Relaxed structures: amorphous SiO2/HfO2 with an oxide layer of 75% Ra and 25% Zr

Each slab has the added oxide between SiO2 below and HfO2 above. Learned potentials melted, quenched and relaxed it. DFT then relaxed only its middle, for up to 12 steps.

A slab (Hf24O106Ra6Si24Zr2), relaxed in r2SCAN:
162
Lattice="10.5 0 0 0 10.5 0 0 0 30" pbc="T T F"
O 2.688 8.373 5.269
O 5.634 8.903 5.309
O 8.114 7.74 5.366
O 8.917 5.226 5.601
O 0.233 7.231 5.59
O 9.83 2.774 5.813
O 2.514 5.866 5.939
O 7.098 3.295 6.017
Si 9.237 6.753 6.029
Si 4.132 8.754 5.971
O 1.936 1.716 6.089
Si 1.753 7.309 6.116
Si 7.04 8.724 6.113
O 4.581 2.198 6.278
Si 8.638 3.799 6.314
O 4.945 4.82 6.259
O 7.721 10.191 6.332
Si 0.407 1.832 6.641
O 3.812 10.216 6.579
O 10.269 0.332 6.685
Si 5.612 3.394 6.683
Si 3.354 1.25 6.79
Si 3.883 5.871 6.834
O 4.424 7.41 6.859
Si 8.854 0.055 7.444
O 6.888 8.104 7.634
O 9.16 6.843 7.652
O 1.863 7.658 7.736
O 8.757 3.938 7.941
O 0.353 2.418 8.179
O 8.46 1.379 8.294
O 5.71 3.415 8.287
O 3.043 1.366 8.358
O 3.432 5.638 8.389
Si 8.254 7.881 8.506
O 9.001 9.326 8.489
Si 9.342 2.672 8.772
Si 2.546 6.866 9.014
Si 3.134 1.325 9.945
Si 5.496 3.252 9.896
O 1.306 6.378 9.946
O 8.005 7.498 10.025
O 3.552 7.761 9.964
O 4.179 2.469 10.302
O 9.457 2.91 10.332
O 3.669 10.355 10.27
O 5.254 4.775 10.445
O 5.908 9.049 10.599
O 7.751 4.893 10.742
O 6.627 2.443 10.806
Si 4.276 8.983 10.764
O 1.862 1.655 10.874
Si 7.078 8.092 11.196
O 1.887 4.294 11.308
Si 8.913 3.977 11.401
Si 0.967 5.659 11.371
Si 6.388 5.239 11.51
O 9.97 5.135 11.716
O 6.249 6.843 11.813
Si 1.753 2.805 12.039
Si 7.064 2.124 12.387
O 8.046 8.671 12.362
O 3.98 8.841 12.357
O 7.919 0.732 12.562
O 8.268 3.226 12.683
O 1.291 6.523 12.659
O 0.476 2.715 12.946
O 6.076 4.607 12.919
O 3.089 2.832 13.019
Ra 3.663 5.88 12.985
O 5.835 1.947 13.399
Si 7.704 9.884 13.411
O 6.144 9.686 13.72
Si 4.617 9.206 13.832
Zr 4.099 1.956 14.451
Ra 0.337 4.609 14.593
O 4.598 7.811 14.605
O 3.842 10.422 14.593
O 8.47 9.774 14.866
Ra 6.536 5.814 15.082
O 3.035 5.446 15.721
O 5.176 3.124 15.812
O 2.706 2.514 15.962
O 8.366 4.158 16.13
O 8.8 6.986 16.204
Hf 8.601 8.862 16.652
Hf 3.696 4.066 16.847
Ra 3.667 7.886 16.928
O 6.6 8.666 17.136
Ra 6.947 2.05 17.381
O 0.325 4.649 17.434
O 10.491 9.09 17.398
Zr 8.97 5.385 17.487
O 5.287 5.275 17.585
Ra 0.977 1.492 17.672
O 2.724 3.84 18.728
O 2.547 9.795 18.714
O 8.205 9.912 18.69
O 7.968 4.042 18.852
O 7.598 6.713 18.946
O 10.187 6.696 18.908
O 2.195 6.825 19.076
Hf 0.839 8.612 19.148
Hf 6.525 8.683 19.14
Hf 0.977 5 19.334
O 5.355 3.146 19.38
Hf 6.169 5.157 19.371
O 5.036 7.323 19.502
O 0.083 3.082 19.626
O 5.268 10.156 19.677
O 0.252 0.061 19.784
Hf 3.471 10.277 20.404
Hf 3.734 3.422 20.474
Hf 8.937 3.461 20.593
Hf 3.497 6.736 20.614
Hf 8.936 6.792 20.583
Hf 9.018 10.249 20.56
O 4.803 5.155 20.839
O 10.125 8.421 20.787
O 2.852 1.607 20.882
O 8.123 1.585 20.931
O 10.123 5.175 20.894
O 2.331 5.011 21.035
O 7.578 8.582 20.984
O 7.566 5.117 21.105
O 2.569 8.565 21.071
O 3.619 3.335 22.71
O 8.87 3.328 22.712
O 3.626 6.827 22.71
O 8.874 6.83 22.709
O 3.624 10.325 22.713
O 8.873 10.327 22.712
O 1.094 3.328 22.907
O 6.345 3.329 22.906
O 1.1 6.831 22.902
O 6.349 6.83 22.909
O 1.098 10.329 22.907
O 6.348 10.328 22.904
Hf 2.21 1.579 23.196
Hf 7.462 1.579 23.196
Hf 2.213 5.08 23.194
Hf 7.461 5.079 23.195
Hf 2.217 8.58 23.196
Hf 7.466 8.579 23.197
Hf 4.874 3.329 24.294
Hf 10.124 3.328 24.296
Hf 4.878 6.829 24.296
Hf 10.131 6.829 24.291
Hf 4.881 10.327 24.294
Hf 10.128 10.326 24.295
O 0.774 1.578 24.723
O 3.584 1.585 24.665
O 6.024 1.577 24.719
O 8.833 1.58 24.669
O 0.775 5.079 24.717
O 3.581 5.082 24.67
O 6.023 5.078 24.72
O 8.834 5.082 24.666
O 0.781 8.577 24.719
O 3.59 8.578 24.67
O 6.031 8.58 24.721
O 8.84 8.58 24.669

A slab (Hf24O106Ra6Si24Zr2), relaxed in r2SCAN:
162
Lattice="10.5 0 0 0 10.5 0 0 0 30" pbc="T T F"
O 8.064 9.692 5.327
O 6.904 7.275 5.568
O 8.141 2.042 5.768
O 1.685 6.778 5.838
O 9.667 7.594 5.843
O 1.143 9.414 5.832
O 4.306 6.373 5.965
Si 8.178 8.204 6.032
O 1.596 1.596 6.146
O 2.412 4.269 6.206
Si 8.206 0.493 6.322
Si 0.683 7.931 6.366
O 10.346 3.455 6.521
Si 2.838 5.842 6.492
Si 5.647 7.048 6.621
Si 0.858 0.258 6.714
O 9.749 0.4 6.836
Si 1.409 3.101 6.779
Si 8.802 3.103 6.845
O 8.108 4.556 7.02
O 6.993 0.261 7.417
O 5.395 8.51 7.35
O 7.948 8.412 7.653
O 6.148 6.028 7.769
O 0.767 7.976 7.996
O 2.857 6.079 8.086
Si 6.639 9.309 8.085
O 8.52 2.298 8.242
O 1.36 10.481 8.237
Si 7.375 5.182 8.337
O 1.627 2.932 8.366
O 8.408 6.231 9.027
Si 0.899 9.18 9.087
O 6.852 3.969 9.271
O 4.466 4.774 9.32
Si 3.61 6.16 9.504
O 3.906 7.781 9.622
O 9.911 8.764 9.727
O 6.557 9.114 9.658
Si 8.957 2.301 9.841
Si 1.356 2.572 9.9
O 10.48 1.715 9.979
Si 9.287 7.251 9.993
Si 5.497 3.883 10.178
O 5.041 2.371 10.43
O 1.857 9.133 10.367
O 10.465 6.231 10.454
O 4.232 10.293 10.547
O 7.967 1.338 10.648
O 2.499 1.686 10.568
O 9.13 3.795 10.576
Si 3.423 8.901 10.725
O 1.21 3.937 10.767
Si 3.993 1.315 11.136
O 3.403 5.953 11.144
Si 6.877 8.465 11.108
Si 10.362 4.767 11.186
O 8.233 7.585 11.187
O 5.749 7.337 11.472
O 5.671 4.689 11.639
Si 4.827 6.081 11.947
Si 7.957 0.552 12.139
O 6.942 9.73 12.077
O 3.354 8.494 12.302
O 9.398 0.089 12.559
O 3.919 1.36 12.71
O 10.144 5.003 12.739
O 7.195 1.568 13.124
Ra 1.188 0.617 13.259
Ra 7.881 3.902 13.523
O 4.5 6.374 13.501
Si 3.974 7.985 13.752
O 5.213 8.85 14.194
O 10.205 2.559 14.521
Ra 5.368 0.832 14.775
O 2.786 7.855 14.831
Ra 0.808 5.72 15.081
Ra 6.893 7.429 15.78
O 2.661 0.139 15.852
O 2.308 3.422 15.876
Si 9.694 2.387 15.998
O 8.074 2.191 16.146
O 6.663 4.69 16.114
O 9.785 3.89 16.826
O 1.019 7.939 16.769
Zr 2.779 8.788 16.773
O 0.005 1.294 16.898
Zr 2.143 1.819 16.855
O 4.747 8.194 16.925
O 9.069 6.996 17.002
Ra 4.201 4.787 17.347
Hf 7.668 3.715 17.414
O 3.955 2.016 17.729
Hf 10.155 7.885 18.255
O 3.11 7.025 18.418
O 6.432 2.552 18.579
O 9.069 9.677 18.561
O 1.191 9.916 18.591
O 1.277 2.681 18.668
O 6.024 6.378 18.677
O 3.704 9.803 18.658
O 0.674 6.086 18.824
O 6.27 9.742 18.82
Hf 10.371 4.281 18.904
Hf 4.993 0.903 19.035
O 9.103 2.589 19.03
O 8.436 4.928 19.016
Hf 4.898 8.055 18.996
Hf 10.174 0.787 19.055
O 3.218 4.558 19.984
O 8.688 7.618 19.975
Hf 7.268 6.153 20.209
Hf 2.269 6.455 20.175
Hf 7.74 9.436 20.198
Hf 2.308 9.73 20.276
O 3.497 1.146 20.377
Hf 7.504 2.501 20.364
Hf 2.359 2.831 20.385
O 8.683 0.718 20.533
O 3.56 8.041 20.612
O 0.926 0.921 20.731
O 0.991 8.057 20.657
O 6.133 1.061 20.754
O 0.691 4.21 20.758
O 6.503 4.321 20.806
O 6.237 7.951 20.753
O 2.107 2.681 22.404
O 7.363 2.678 22.412
O 2.111 6.177 22.404
O 7.362 6.171 22.409
O 2.107 9.674 22.403
O 7.356 9.68 22.411
O 4.832 2.677 22.597
O 10.083 2.681 22.608
O 4.835 6.177 22.605
O 10.084 6.18 22.601
O 4.831 9.68 22.606
O 10.077 9.677 22.595
Hf 0.693 0.927 22.884
Hf 5.947 0.929 22.895
Hf 0.698 4.431 22.889
Hf 5.949 4.426 22.892
Hf 0.697 7.931 22.886
Hf 5.945 7.928 22.892
Hf 3.359 2.676 23.988
Hf 8.611 2.678 23.999
Hf 3.359 6.176 23.991
Hf 8.612 6.177 23.994
Hf 3.356 9.677 23.99
Hf 8.611 9.676 23.992
O 2.06 0.927 24.356
O 4.502 0.932 24.416
O 7.313 0.931 24.371
O 9.755 0.923 24.412
O 2.062 4.432 24.366
O 4.504 4.423 24.411
O 7.314 4.427 24.37
O 9.757 4.432 24.417
O 2.064 7.929 24.361
O 4.505 7.926 24.416
O 7.316 7.927 24.362
O 9.758 7.93 24.413

A slab (Hf24O106Ra6Si24Zr2), relaxed in r2SCAN:
162
Lattice="10.5 0 0 0 10.5 0 0 0 30" pbc="T T F"
O 3.106 8.949 5.311
O 0.48 10.253 5.341
O 5.95 8.423 5.463
O 4.925 0.256 5.792
O 8.492 9.428 5.899
O 8.967 1.576 6.041
Si 4.584 9.181 5.989
Si 1.683 9.349 6.035
O 7.892 6.78 6.138
Si 9.61 0.079 6.219
Si 7.364 8.308 6.307
O 0.907 7.991 6.428
O 6.48 2.259 6.555
O 8.209 4.13 6.731
O 10.202 5.732 6.85
Si 5.309 1.259 6.996
Si 8.014 2.541 6.963
Si 8.597 5.654 7.082
O 2.145 10.183 7.346
O 3.987 2.076 7.365
Si 0.682 6.831 7.506
O 4.511 8.769 7.583
O 10.131 0.107 7.776
O 2.105 6.207 7.878
O 7.072 8.589 7.89
Si 1.116 0.447 8.34
O 5.833 0.377 8.259
O 1.533 2.036 8.325
O 8.243 2.182 8.535
Si 5.747 9.278 8.529
Si 3.064 2.583 8.563
O 3.358 4.165 8.63
O 8.265 6.064 8.631
O 0.012 7.313 8.911
Si 2.675 5.5 9.198
O 3.876 6.4 9.748
Si 9.128 6.946 9.713
O 1.449 10.375 9.789
O 3.598 2 9.956
Si 8.84 2.319 10.046
O 5.28 8.689 9.976
O 9.79 3.618 10.077
O 1.447 5.138 10.141
O 8.24 8.111 10.403
Si 4.158 7.694 10.66
O 9.704 1.118 10.765
Si 0.127 4.715 10.922
O 2.691 8.384 10.875
O 7.544 2.504 11.014
O 9.595 5.995 10.982
Si 2.168 9.876 11.137
O 6.958 10.372 11.279
Si 3.724 1.751 11.531
O 3.476 0.155 11.693
Si 7.777 8.987 11.75
Si 6.748 1.372 11.889
O 5.25 1.947 11.99
O 4.7 7.163 12.063
Si 10.09 0.364 12.181
O 9.182 9.553 12.344
O 1.069 10.219 12.265
O 2.665 2.581 12.393
O 0.566 4.202 12.37
O 3.05 5.148 12.483
O 7.141 8.157 12.932
Ra 7.485 5.453 13.009
Si 2.074 3.983 13.068
Si 3.946 6.272 13.28
O 7.292 1.377 13.395
O 9.887 1.266 13.507
O 5.175 5.623 14.077
O 3.067 7.273 14.147
Si 8.556 1.787 14.356
O 8.691 3.381 14.504
O 1.958 3.925 14.621
Ra 5.012 9.113 14.748
O 8.535 6.028 15.534
Ra 9.109 8.778 15.457
O 8.342 1.018 15.743
O 5.174 0.876 16.079
Ra 2.543 1.979 16.334
Zr 9.076 4.339 16.311
Ra 1.934 6.398 16.416
Ra 5.723 5.746 16.715
O 4.022 8.07 16.962
O 0.541 8.898 17.034
O 7.063 9.244 16.956
O 0.377 3.987 17.098
Zr 6.717 0.785 17.193
O 7.562 3.623 17.275
O 3.843 3.903 17.331
O 8.503 0.124 18.73
O 6.177 2.078 18.75
O 5.831 7.485 18.83
Hf 4.002 8.699 18.802
O 2.432 10.243 18.821
O 9.126 5.151 18.875
O 2.125 7.696 18.875
O 9.198 7.959 18.922
O 5.592 10.132 18.895
O 2.153 5.138 19.027
Hf 0.583 8.951 18.95
Hf 0.407 3.964 19.125
Hf 7.383 8.847 19.115
O 5.687 4.735 19.218
O 1.866 2.53 19.291
Hf 3.756 3.816 19.269
Hf 7.503 3.612 19.393
O 9.456 2.619 19.51
Hf 2.386 0.897 20.444
O 4.058 2.171 20.438
Hf 8.967 0.946 20.48
Hf 5.697 0.97 20.473
Hf 5.716 6.305 20.534
Hf 9.194 6.466 20.49
O 3.983 7.475 20.529
O 0.397 0.02 20.643
Hf 2.18 6.464 20.562
O 7.435 7.471 20.732
O 0.435 7.572 20.709
O 7.363 2.195 20.895
O 0.385 4.966 20.95
O 7.373 10.096 20.939
O 3.854 5 21.003
O 7.512 4.96 20.98
O 3.964 10.201 20.992
O 2.168 0.859 22.621
O 5.669 0.859 22.625
O 9.169 0.86 22.624
O 2.17 6.111 22.63
O 5.669 6.107 22.628
O 9.173 6.111 22.627
O 2.173 3.584 22.82
O 5.671 3.58 22.821
O 9.172 3.584 22.825
O 2.172 8.832 22.823
O 5.672 8.83 22.819
O 9.171 8.832 22.821
Hf 0.422 4.699 23.112
Hf 3.922 4.698 23.11
Hf 7.422 4.696 23.109
Hf 0.42 9.947 23.106
Hf 3.923 9.945 23.105
Hf 7.423 9.947 23.108
Hf 2.172 2.109 24.207
Hf 5.671 2.108 24.211
Hf 9.171 2.109 24.21
Hf 2.171 7.361 24.215
Hf 5.671 7.36 24.211
Hf 9.171 7.36 24.212
O 0.421 0.814 24.578
O 3.921 0.813 24.575
O 7.422 0.813 24.582
O 0.424 3.254 24.634
O 3.921 3.255 24.635
O 7.42 3.254 24.636
O 0.42 6.065 24.586
O 3.923 6.064 24.583
O 7.422 6.064 24.581
O 0.421 8.508 24.634
O 3.922 8.506 24.635
O 7.42 8.505 24.636

A slab (Hf24O106Ra6Si24Zr2), relaxed in r2SCAN:
162
Lattice="10.5 0 0 0 10.5 0 0 0 30" pbc="T T F"
O 5.563 3.87 5.323
O 8.309 4.967 5.337
O 2.836 3.386 5.557
O 0.028 6.51 5.596
O 0.514 9.245 5.712
O 0.252 3.848 5.82
O 1.137 1.319 6.015
Si 7.028 4.199 6.025
Si 9.777 5.136 6.059
O 6.629 0.207 6.217
O 9.182 0.542 6.236
O 7.637 2.713 6.233
Si 4.324 3.213 6.199
O 4.456 1.588 6.328
Si 1.472 2.885 6.293
Si 0.607 7.782 6.427
O 4.326 9.26 6.376
Si 0.201 0.11 6.548
Si 7.81 1.194 6.733
O 2.194 7.564 6.745
Si 5.103 0.162 6.769
O 6.644 5.121 7.32
Si 3.623 8.075 7.316
O 4.559 6.758 7.529
O 4.365 4.037 7.622
O 9.522 5.233 7.646
O 10.154 7.907 7.75
O 1.792 2.909 7.885
Si 5.218 5.362 8.088
O 0.399 10.289 8.169
O 7.838 1.337 8.335
O 5.194 0.178 8.377
O 3.38 8.829 8.741
Si 10.381 8.952 8.982
Si 9.873 5.224 9.192
O 0.995 5.076 9.281
Si 1.811 3.654 9.355
O 8.877 9.515 9.431
Si 4.618 9.575 9.468
O 5.697 5.545 9.582
Si 8.173 0.469 9.725
O 9.228 3.93 9.924
O 9.292 6.562 9.916
O 5.48 8.216 9.867
O 3.232 4.038 10.091
O 0.769 8.64 10.289
O 0.999 2.672 10.365
O 9.198 1.382 10.601
Si 5.62 6.795 10.599
O 6.914 0.202 10.715
Si 9.947 2.775 10.824
O 4.372 10.341 10.849
O 7.037 6.911 11.374
Si 8.662 6.93 11.364
Si 3.553 4.647 11.58
O 4.481 6.077 11.583
Si 5.725 10.397 11.825
Si 0.433 8.71 11.901
O 9.338 8.273 11.966
O 2.205 5.015 12.328
O 8.954 5.698 12.334
O 9.881 3.233 12.385
O 4.35 3.561 12.526
O 0.737 10.218 12.467
O 5.515 1.243 12.766
O 1.267 7.677 12.786
O 5.817 9.141 12.774
O 2.888 1.275 13.2
Si 9.432 4.503 13.288
Si 4.3 2.144 13.389
Si 1.546 0.44 13.69
Ra 6.13 5.979 13.92
Hf 1.936 6.181 13.918
O 8.258 4.154 14.31
O 0.053 5.19 14.271
O 0.63 1.517 14.489
O 3.697 6.685 14.678
O 1.942 9.813 14.808
O 4.554 2.284 14.965
Ra 4.9 9.806 15.206
O 2.421 4.484 15.287
Ra 8.296 1.711 15.578
O 7.556 9.639 15.614
Zr 1.569 2.798 15.793
O 1.496 6.912 15.921
O 5.071 4.629 16.238
Hf 9.432 5.261 16.177
O 7.793 6.715 16.151
Zr 1.304 8.79 16.448
O 10.423 3.417 16.567
Hf 3.271 5.838 16.661
O 7.949 4.216 16.99
O 2.813 1.932 17.052
Hf 7.937 8.634 17.124
O 9.994 8.908 17.106
O 6.024 1.333 17.167
Hf 4.658 2.816 17.2
O 4.871 6.927 17.238
Hf 6.521 5.56 17.434
O 2.753 9.355 17.673
O 10.069 5.953 17.8
O 5.873 9.129 17.797
O 3.194 4.353 18.158
O 5.93 4.047 18.604
O 2.551 6.854 18.575
O 8.112 10.109 18.602
Hf 4.185 8.284 18.675
O 7.289 6.798 18.887
Hf 6.121 0.319 18.958
O 10.256 1.466 19.236
O 4.784 1.908 19.281
Ra 9.425 3.825 19.309
Ra 2.301 1.018 19.715
Hf 2.871 5.328 19.899
Ra 10.231 7.268 20.03
O 4.6 9.768 19.994
Hf 9.187 0.277 20.19
O 7.366 1.605 20.182
O 4.665 6.918 20.173
Hf 5.966 3.175 20.359
O 1.109 4.735 20.541
Hf 6.566 6.974 20.727
O 0.347 9.719 20.728
O 7.339 4.717 20.831
O 4.234 4.176 20.852
O 7.639 8.721 20.872
O 2.408 0.564 22.417
O 5.913 0.562 22.416
O 9.411 0.566 22.417
O 2.417 5.814 22.43
O 5.916 5.813 22.43
O 9.418 5.819 22.436
O 2.412 3.288 22.622
O 5.915 3.287 22.619
O 9.414 3.291 22.625
O 2.416 8.535 22.614
O 5.914 8.533 22.615
O 9.415 8.537 22.622
Hf 0.665 4.405 22.918
Hf 4.164 4.402 22.91
Hf 7.664 4.405 22.916
Hf 0.666 9.653 22.898
Hf 4.165 9.651 22.896
Hf 7.663 9.65 22.901
Hf 2.411 1.812 24.005
Hf 5.912 1.812 24.003
Hf 9.411 1.813 24.006
Hf 2.418 7.068 24.012
Hf 5.915 7.066 24.013
Hf 9.417 7.069 24.019
O 0.66 0.518 24.374
O 4.163 0.519 24.368
O 7.661 0.518 24.373
O 0.662 2.959 24.439
O 4.162 2.96 24.434
O 7.661 2.96 24.438
O 0.672 5.772 24.393
O 4.168 5.771 24.385
O 7.665 5.771 24.39
O 0.669 8.216 24.432
O 4.166 8.216 24.433
O 7.663 8.214 24.434

A slab (Hf24O106Ra6Si24Zr2), relaxed in r2SCAN:
162
Lattice="10.5 0 0 0 10.5 0 0 0 30" pbc="T T F"
O 8.124 0.929 5.301
O 7.974 6.078 5.445
O 9.106 3.44 5.502
O 7.489 8.835 5.518
O 5.513 0.102 5.615
O 0.269 1.223 5.573
Si 9.298 1.867 5.939
Si 7.098 10.354 5.963
O 2.879 0.58 6.114
O 4.642 2.486 6.206
Si 8.251 4.642 6.224
O 5.643 7.14 6.239
Si 7.268 7.373 6.199
O 6.774 4.021 6.424
O 1.047 9.253 6.378
Si 1.318 0.357 6.494
Si 4.408 0.924 6.498
O 4.247 4.987 6.461
O 2.831 7.26 6.557
Si 5.257 3.793 6.893
Si 4.265 6.544 6.881
Si 1.547 7.996 7.284
O 7.22 0.104 7.575
O 9.171 1.807 7.56
O 9.016 5.047 7.613
O 0.276 7.023 7.567
O 8.074 7.434 7.632
O 1.049 0.831 8.031
O 4.71 0.629 8.088
Si 9.333 6.546 8.187
O 5.75 8.758 8.391
O 5.366 3.629 8.505
O 4.401 6.579 8.503
Si 6.03 10.327 8.629
Si 10.263 1.562 8.712
O 2.059 8.61 8.692
O 2.837 3.448 9.065
O 0.27 2.952 9.327
Si 5.096 7.696 9.449
Si 4.311 3.646 9.671
O 9.369 6.551 9.805
O 9.905 0.564 9.977
Si 1.599 3.355 10.109
O 6.175 0.211 10.212
Si 2.441 8.617 10.234
O 6.146 6.911 10.371
O 4.06 8.578 10.359
O 4.712 2.363 10.495
O 4.189 4.885 10.71
O 1.276 4.736 10.831
O 1.956 7.218 10.813
O 1.631 9.829 10.914
O 7.175 4.503 11.15
O 9.684 8.723 11.178
Si 0.026 10.118 11.172
Si 5.593 1.301 11.297
O 2.068 2.343 11.321
Si 9.381 7.147 11.329
Si 6.693 5.996 11.597
Si 1.482 6.033 11.739
O 9.321 2.864 11.899
O 6.836 1.999 12.021
O 7.979 6.856 12.097
Si 7.8 3.335 12.164
Si 4.117 4.98 12.33
O 0.007 6.417 12.27
O 4.36 0.918 12.355
Si 3.192 2.086 12.534
O 10.454 0.203 12.678
O 5.456 5.828 12.707
O 2.704 5.703 12.801
O 4.029 3.477 12.934
Zr 0.115 2.345 13.375
O 7.723 3.974 13.615
O 2.169 1.847 13.741
O 1.224 8.139 14.427
O 10.452 3.907 14.518
Zr 0.358 9.75 14.705
O 9.842 1.395 14.966
Hf 8.412 4.063 15.5
Ra 1.244 5.883 15.729
O 1.486 0.268 15.998
O 8.826 5.941 16.002
Ra 4.086 1.859 16.067
O 6.706 3.406 16.084
O 9.498 9.018 16.056
O 5.521 10.372 16.262
Ra 5.158 5.833 16.733
Ra 7.741 0.789 16.783
Hf 0.422 1.836 16.792
O 3.813 8.041 16.83
O 1.799 3.187 17.063
O 9.351 3.168 17.126
Hf 8.668 7.554 17.108
O 6.796 7.844 17.347
Hf 5.09 9.19 17.767
Ra 1.656 8.947 18.176
O 4.259 3.551 18.282
O 0.052 0.754 18.375
O 3.775 0.089 18.554
O 3.01 5.791 18.58
O 0.315 4.895 18.738
O 7.158 5.028 18.667
O 9.697 7.372 18.784
Hf 2.213 3.963 18.946
O 6.807 10.11 18.867
Hf 8.91 3.982 19.097
O 7.424 2.478 19.278
Hf 5.746 3.77 19.514
O 4.682 7.84 19.507
O 2.16 2.233 19.959
O 9.869 2.765 20.286
Ra 7.168 7.531 20.299
Hf 3.616 0.844 20.403
Hf 6.947 0.811 20.407
Hf 0.157 1.04 20.428
Hf 0.264 6.208 20.356
Hf 3.498 6.587 20.386
O 1.727 7.559 20.423
O 5.236 2.137 20.534
O 5.111 5.146 20.809
O 8.982 5.255 20.785
O 8.873 0.012 20.861
O 1.878 4.97 20.852
O 1.839 10.351 20.879
O 5.318 10.183 21.008
O 0.092 1.035 22.561
O 3.592 1.042 22.558
O 7.092 1.042 22.56
O 0.096 6.285 22.565
O 3.593 6.293 22.562
O 7.092 6.295 22.565
O 0.093 9.009 22.746
O 0.095 3.759 22.755
O 3.593 3.767 22.758
O 7.096 3.768 22.753
O 3.594 9.016 22.76
O 7.092 9.016 22.758
Hf 1.843 4.881 23.047
Hf 5.345 4.885 23.043
Hf 8.847 4.883 23.047
Hf 1.842 10.129 23.039
Hf 5.343 10.133 23.045
Hf 8.844 10.132 23.04
Hf 0.093 2.292 24.146
Hf 3.592 2.294 24.143
Hf 7.093 2.298 24.142
Hf 0.093 7.546 24.144
Hf 3.592 7.544 24.149
Hf 7.093 7.548 24.149
O 1.842 0.999 24.511
O 5.34 1.004 24.514
O 8.842 1.002 24.513
O 1.846 6.252 24.519
O 5.341 6.254 24.517
O 8.844 6.254 24.518
O 1.841 3.441 24.576
O 5.346 3.445 24.568
O 8.844 3.444 24.573
O 1.838 8.694 24.57
O 5.343 8.696 24.577
O 8.847 8.696 24.569

A slab (Hf24O106Ra6Si24Zr2), relaxed in r2SCAN:
162
Lattice="10.5 0 0 0 10.5 0 0 0 30" pbc="T T F"
O 7.371 4.934 5.407
O 4.651 5.591 5.379
O 9.384 2.866 5.649
O 2.756 3.813 5.615
O 6.246 7.569 5.594
O 1.428 1.684 5.654
O 9.777 0.232 5.918
Si 6.162 5.963 5.896
O 4.251 1.66 6.081
Si 10.389 1.69 6.223
Si 8.045 3.649 6.235
Si 3.29 5.213 6.198
O 2.093 6.323 6.21
O 6.211 10.37 6.22
Si 2.782 2.344 6.303
O 6.855 2.518 6.259
O 8.3 8.687 6.367
Si 6.706 8.83 6.54
O 0.492 8.458 6.557
Si 5.757 1.38 6.694
Si 9.676 9.382 6.802
Si 1.117 7.121 7.248
O 6.214 5.723 7.502
O 8.59 4.231 7.675
O 3.717 4.89 7.728
O 10.267 6.33 7.734
O 10.495 1.789 7.854
O 2.528 2.356 7.922
O 6.161 8.542 8.037
O 5.701 1.542 8.307
O 9.468 9.701 8.373
O 0.676 4.146 8.539
Si 9.78 4.975 8.501
Si 5.046 5.304 8.533
O 2.06 7.514 8.52
Si 1.121 2.605 8.696
O 5.595 4.043 9.323
O 4.808 6.652 9.424
Si 6.092 7.669 9.412
Si 5.892 2.485 9.593
O 7.348 6.634 9.554
Si 9.938 9.373 9.921
O 9.342 5.223 10.03
Si 1.738 7.557 10.091
O 0.129 7.907 10.122
O 0.76 2.342 10.25
O 7.36 2.383 10.272
O 2.603 8.794 10.661
O 8.574 9.473 10.738
O 2.809 0.969 10.775
O 4.974 2.092 10.817
Si 8.089 5.896 10.787
O 6.17 8.527 10.789
O 0.487 10.295 10.796
O 2.059 6.211 10.881
O 2.963 3.758 11.2
Si 2.058 10.164 11.334
Si 3.528 2.244 11.487
O 7.408 4.665 11.64
Si 0.285 2.777 11.738
Si 7.667 3.042 11.721
Si 7.563 8.622 11.675
O 0.516 4.389 11.942
Si 2.055 4.961 11.915
O 8.223 7.091 11.881
O 9.182 2.636 11.988
O 2.273 10.038 12.924
O 0.868 2.044 13.015
O 3.712 2.073 13.049
O 6.888 2.558 13.069
O 7.489 9.292 13.083
O 2.462 5.273 13.414
Ra 10.119 10.324 13.855
Zr 3.723 0.358 14.253
Ra 4.612 4.317 14.375
Si 6.834 1.965 14.627
Ra 10.253 3.985 14.789
O 4.69 9.325 14.879
O 7.821 0.77 15.043
O 5.3 1.63 14.961
Ra 7.206 8.488 15.417
O 7.381 3.138 15.676
O 2.501 0.675 15.783
O 10.228 8.457 15.871
O 10.006 1.583 16.277
O 1.587 3.498 16.69
O 4.094 5.24 16.789
Zr 1.273 1.483 17.092
Hf 8.016 1.592 17.135
O 7.148 10.194 17.317
Ra 4.14 9.304 17.446
Hf 2.318 5.234 17.473
O 0.172 5.907 17.556
Hf 0.305 8.14 17.624
O 1.326 9.934 18.032
O 2.246 7.226 18.164
O 6.382 1.974 18.4
O 9.013 3.313 18.43
O 9.043 8.406 18.609
Ra 6.174 4.817 18.671
O 8.98 0.774 18.823
O 5.679 7.523 18.82
O 2.022 1.666 18.998
Hf 10.166 4.741 19.197
Hf 7.572 9.833 19.221
O 2.074 4.754 19.378
O 5.576 10.098 19.734
O 8.588 5.83 19.767
Hf 1.825 10.24 20.041
O 4.297 3.277 20.169
O 0.671 8.445 20.16
Hf 5.681 1.764 20.269
Hf 2.214 6.932 20.274
O 3.277 8.736 20.253
Hf 8.978 2.137 20.367
Hf 2.408 2.83 20.548
O 0.227 3.298 20.525
Hf 9.283 7.528 20.47
O 7.262 3.127 20.619
Hf 5.284 8.162 20.554
O 7.443 8.353 20.738
O 7.516 0.64 20.917
O 3.522 0.893 20.894
O 0.373 6.062 20.874
O 4.001 6.304 20.904
O 0.348 0.649 20.961
O 2.119 1.987 22.54
O 5.614 1.986 22.534
O 9.123 1.989 22.532
O 2.119 7.236 22.536
O 5.617 7.237 22.536
O 9.12 7.24 22.534
O 2.117 4.714 22.73
O 5.614 4.715 22.725
O 9.116 4.717 22.726
O 2.12 9.963 22.728
O 5.616 9.965 22.732
O 9.119 9.969 22.728
Hf 0.37 0.585 23.02
Hf 3.867 0.583 23.025
Hf 7.367 0.582 23.019
Hf 0.366 5.834 23.019
Hf 3.866 5.834 23.021
Hf 7.366 5.834 23.019
Hf 2.117 3.249 24.121
Hf 5.615 3.248 24.115
Hf 9.117 3.248 24.114
Hf 2.117 8.498 24.119
Hf 5.617 8.498 24.12
Hf 9.118 8.501 24.116
O 0.367 1.959 24.491
O 3.868 1.96 24.494
O 7.368 1.959 24.485
O 0.365 4.4 24.545
O 3.867 4.401 24.547
O 7.364 4.398 24.541
O 0.368 7.211 24.488
O 3.867 7.209 24.491
O 7.369 7.209 24.488
O 7.367 9.65 24.545
O 0.368 9.652 24.545
O 3.866 9.65 24.552
